Relaxed structures from a DFT study of the bcc Mo(110) / Y-terminated CrB-type YSi(010) junction

They can include metastable forms and reference structures, such as a clean host or a free molecule. Learned potentials proposed many of the starting structures, and made any amorphous part.

The stack (68 Mo, 36 Si and 36 Y atoms), relaxed in r2SCAN under constraints:
140
Lattice="8.8537 0 0 -2.3805 11.1271 0 0 0 39" pbc="T T F"
Mo 2.213 0 6.5
Mo 6.64 0 6.5
Mo -0.024 1.59 6.5
Mo 4.403 1.59 6.5
Mo 2.166 3.179 6.5
Mo 6.593 3.179 6.5
Mo -0.072 4.769 6.5
Mo 4.355 4.769 6.5
Mo 2.118 6.358 6.5
Mo 6.545 6.358 6.5
Mo -0.119 7.948 6.5
Mo 4.308 7.948 6.5
Mo 2.07 9.537 6.5
Mo 6.497 9.537 6.5
Mo 0 0 8.728
Mo 4.427 0 8.728
Mo 2.19 1.59 8.728
Mo 6.616 1.59 8.728
Mo -0.048 3.179 8.728
Mo 4.379 3.179 8.728
Mo 2.142 4.769 8.728
Mo 6.569 4.769 8.728
Mo -0.095 6.358 8.728
Mo 4.331 6.358 8.728
Mo 2.094 7.948 8.728
Mo 6.521 7.948 8.728
Mo -0.143 9.537 8.728
Mo 4.284 9.537 8.728
Mo -0.017 1.599 10.936
Mo 4.396 1.58 10.936
Mo 6.598 3.193 10.938
Mo 4.348 4.783 10.949
Mo 6.505 9.523 10.949
Mo 4.254 11.113 10.938
Mo 2.176 3.188 10.951
Mo -0.059 4.786 10.969
Mo 2.112 6.365 10.986
Mo 6.547 6.36 10.977
Mo -0.113 7.942 10.986
Mo 4.306 7.947 10.977
Mo 2.057 9.52 10.969
Mo -0.177 11.118 10.951
Mo 6.616 1.59 13.083
Mo 4.377 3.181 13.139
Mo 6.6 4.789 13.136
Mo 4.253 9.518 13.136
Mo -2.378 11.125 13.139
Mo 2.189 1.59 13.156
Mo 0.005 3.186 13.153
Mo 2.123 4.797 13.241
Mo 4.3 6.376 13.219
Mo 6.553 7.93 13.218
Mo -0.124 9.509 13.241
Mo 1.993 11.12 13.153
Mo -0.074 6.356 13.293
Mo 2.073 7.95 13.293
Mo 6.523 0.033 15.225
Mo -0.053 1.479 15.249
Mo 4.431 1.7 15.249
Mo 6.709 3.147 15.225
Mo 4.386 4.718 15.242
Mo 6.467 9.586 15.241
Mo 2.238 3.22 15.395
Mo 6.455 6.322 15.419
Mo 4.397 7.985 15.418
Mo -0.239 11.087 15.396
Mo -0.159 4.796 15.489
Mo 2.158 9.511 15.489
Y 2.553 6.209 17.159
Y -0.55 8.097 17.158
Si 6.619 1.59 17.29
Y 3.886 0.612 17.724
Y 0.498 2.566 17.724
Y 6.018 4.363 17.714
Y 4.84 9.945 17.713
Si 3.228 3.488 18.022
Si 5.429 7.154 17.957
Si -1.223 10.818 18.026
Si -0.099 5.346 18.116
Si 2.103 8.96 18.116
Si 1.598 4.415 19.713
Si 7.116 6.267 19.724
Si 3.742 8.04 19.723
Si 0.406 9.891 19.714
Si 8.363 0.645 19.774
Si 4.876 2.535 19.773
Y 4.328 5.317 20.395
Y 1.002 7.153 20.365
Y 6.531 8.989 20.395
Y 2.193 1.59 20.488
Y 7.685 3.444 20.452
Y 3.174 10.863 20.452
Y 8.292 0.657 22.72
Y 4.946 2.52 22.719
Y 1.595 4.384 22.717
Y 7.104 6.232 22.706
Y 3.753 8.072 22.706
Y 0.408 9.92 22.717
Si 2.192 1.589 23.435
Si 7.699 3.45 23.424
Si 4.35 5.301 23.418
Si 1.002 7.152 23.419
Si 6.507 9.003 23.418
Si 3.158 10.854 23.424
Si 3.866 0.661 25.009
Si 0.518 2.516 25.009
Si 6.024 4.37 25.009
Si 2.676 6.225 25.009
Si -0.672 8.079 25.009
Si 4.834 9.934 25.009
Y 6.619 1.589 25.696
Y 3.271 3.443 25.696
Y -0.077 5.298 25.696
Y 5.429 7.152 25.696
Y 2.081 9.007 25.696
Y -1.267 10.861 25.696
Y 3.866 0.661 28.01
Y 0.518 2.516 28.01
Y 6.024 4.37 28.01
Y 2.676 6.225 28.01
Y -0.672 8.079 28.01
Y 4.834 9.934 28.01
Si 6.619 1.589 28.696
Si 3.271 3.443 28.696
Si -0.077 5.298 28.696
Si 5.429 7.152 28.696
Si 2.081 9.007 28.696
Si -1.267 10.861 28.696
Si 8.293 0.661 30.292
Si 4.945 2.516 30.292
Si 1.597 4.37 30.292
Si 7.103 6.225 30.292
Si 3.755 8.079 30.292
Si 0.407 9.934 30.292
Y 2.192 1.589 30.979
Y 7.698 3.443 30.979
Y 4.35 5.298 30.979
Y 1.002 7.152 30.979
Y 6.508 9.007 30.979
Y 3.16 10.861 30.979

One of the parted halves (70 Mo atoms), relaxed in r2SCAN with the first 28 atoms held:
70
Lattice="8.8537 0 0 -2.3805 11.1271 0 0 0 39" pbc="T T F"
Mo 2.213 0 6.5
Mo 6.64 0 6.5
Mo -0.024 1.59 6.5
Mo 4.403 1.59 6.5
Mo 2.166 3.179 6.5
Mo 6.593 3.179 6.5
Mo -0.072 4.769 6.5
Mo 4.355 4.769 6.5
Mo 2.118 6.358 6.5
Mo 6.545 6.358 6.5
Mo -0.119 7.948 6.5
Mo 4.308 7.948 6.5
Mo 2.07 9.537 6.5
Mo 6.497 9.537 6.5
Mo 0 0 8.728
Mo 4.427 0 8.728
Mo 2.19 1.59 8.728
Mo 6.616 1.59 8.728
Mo -0.048 3.179 8.728
Mo 4.379 3.179 8.728
Mo 2.142 4.769 8.728
Mo 6.569 4.769 8.728
Mo -0.095 6.358 8.728
Mo 4.331 6.358 8.728
Mo 2.094 7.948 8.728
Mo 6.521 7.948 8.728
Mo -0.143 9.537 8.728
Mo 4.284 9.537 8.728
Mo 2.214 0 10.956
Mo 6.64 0 10.956
Mo -0.024 1.59 10.956
Mo 4.403 1.589 10.956
Mo 2.166 3.179 10.956
Mo 6.593 3.179 10.957
Mo -0.072 4.769 10.957
Mo 4.355 4.769 10.956
Mo 2.118 6.358 10.956
Mo 6.545 6.358 10.957
Mo -0.119 7.948 10.957
Mo 4.308 7.948 10.956
Mo 2.07 9.537 10.956
Mo 6.497 9.537 10.956
Mo 0 0 13.197
Mo 4.427 0 13.197
Mo 2.19 1.589 13.197
Mo 6.616 1.59 13.197
Mo -0.048 3.179 13.197
Mo 4.379 3.179 13.197
Mo 2.142 4.769 13.197
Mo 6.569 4.769 13.197
Mo -0.095 6.358 13.197
Mo 4.331 6.358 13.197
Mo 2.094 7.948 13.197
Mo 6.521 7.948 13.197
Mo -0.143 9.537 13.197
Mo 4.284 9.538 13.196
Mo 2.214 0 15.314
Mo 6.641 0 15.315
Mo -0.024 1.589 15.314
Mo 4.403 1.589 15.314
Mo 2.166 3.179 15.315
Mo 6.592 3.179 15.314
Mo -0.071 4.768 15.315
Mo 4.355 4.768 15.315
Mo 2.118 6.358 15.315
Mo 6.545 6.358 15.315
Mo -0.119 7.947 15.314
Mo 4.308 7.948 15.315
Mo 2.071 9.537 15.315
Mo 6.498 9.537 15.315

One of the parted halves (36 Si and 36 Y atoms), relaxed in r2SCAN with the first 36 atoms held:
72
Lattice="8.8537 0 0 -2.3805 11.1271 0 0 0 39" pbc="T T F"
Si 2.231 -0.001 25.482
Si 7.737 1.854 25.482
Si 4.389 3.708 25.482
Si 1.041 5.563 25.482
Si 6.547 7.417 25.482
Si 3.199 9.272 25.482
Y 4.984 0.926 26.168
Y 1.636 2.781 26.168
Y 7.142 4.636 26.168
Y 3.794 6.49 26.168
Y 0.446 8.345 26.168
Y 5.951 10.199 26.168
Y 2.231 -0.001 28.482
Y 7.737 1.854 28.482
Y 4.389 3.708 28.482
Y 1.041 5.563 28.482
Y 6.547 7.417 28.482
Y 3.199 9.272 28.482
Si 4.984 0.926 29.168
Si 1.636 2.781 29.168
Si 7.142 4.636 29.168
Si 3.794 6.49 29.168
Si 0.446 8.345 29.168
Si 5.951 10.199 29.168
Si 6.658 -0.001 30.764
Si 3.31 1.854 30.764
Si -0.038 3.708 30.764
Si 5.468 5.563 30.764
Si 2.12 7.417 30.764
Si -1.228 9.272 30.764
Y 0.557 0.926 31.451
Y 6.063 2.781 31.451
Y 2.715 4.636 31.451
Y -0.633 6.49 31.451
Y 4.873 8.345 31.451
Y 1.525 10.199 31.451
Y 7.736 1.854 18.004
Y 4.388 3.708 18.005
Y 1.04 5.562 18.006
Y 6.546 7.418 18.005
Y 3.198 9.271 18.006
Y -0.15 11.126 18.004
Si 4.984 0.926 18.584
Si 1.636 2.78 18.58
Si 7.14 4.636 18.582
Si 3.793 6.49 18.582
Si 0.445 8.344 18.579
Si 5.95 10.199 18.581
Si 6.657 0 20.198
Si 3.309 1.853 20.199
Si -0.039 3.709 20.197
Si 5.466 5.564 20.199
Si 2.119 7.417 20.199
Si -1.229 9.272 20.199
Y 0.556 0.928 20.882
Y 6.061 2.782 20.883
Y 2.714 4.634 20.883
Y -0.634 6.492 20.883
Y 4.871 8.345 20.883
Y 1.523 10.198 20.883
Y 6.656 0 23.196
Y 3.308 1.854 23.197
Y -0.039 3.71 23.197
Y 5.466 5.563 23.197
Y 2.119 7.417 23.197
Y -1.229 9.273 23.197
Si 0.556 0.927 23.894
Si 6.062 2.781 23.895
Si 2.714 4.636 23.895
Si -0.634 6.49 23.895
Si 4.872 8.344 23.894
Si 1.524 10.199 23.895
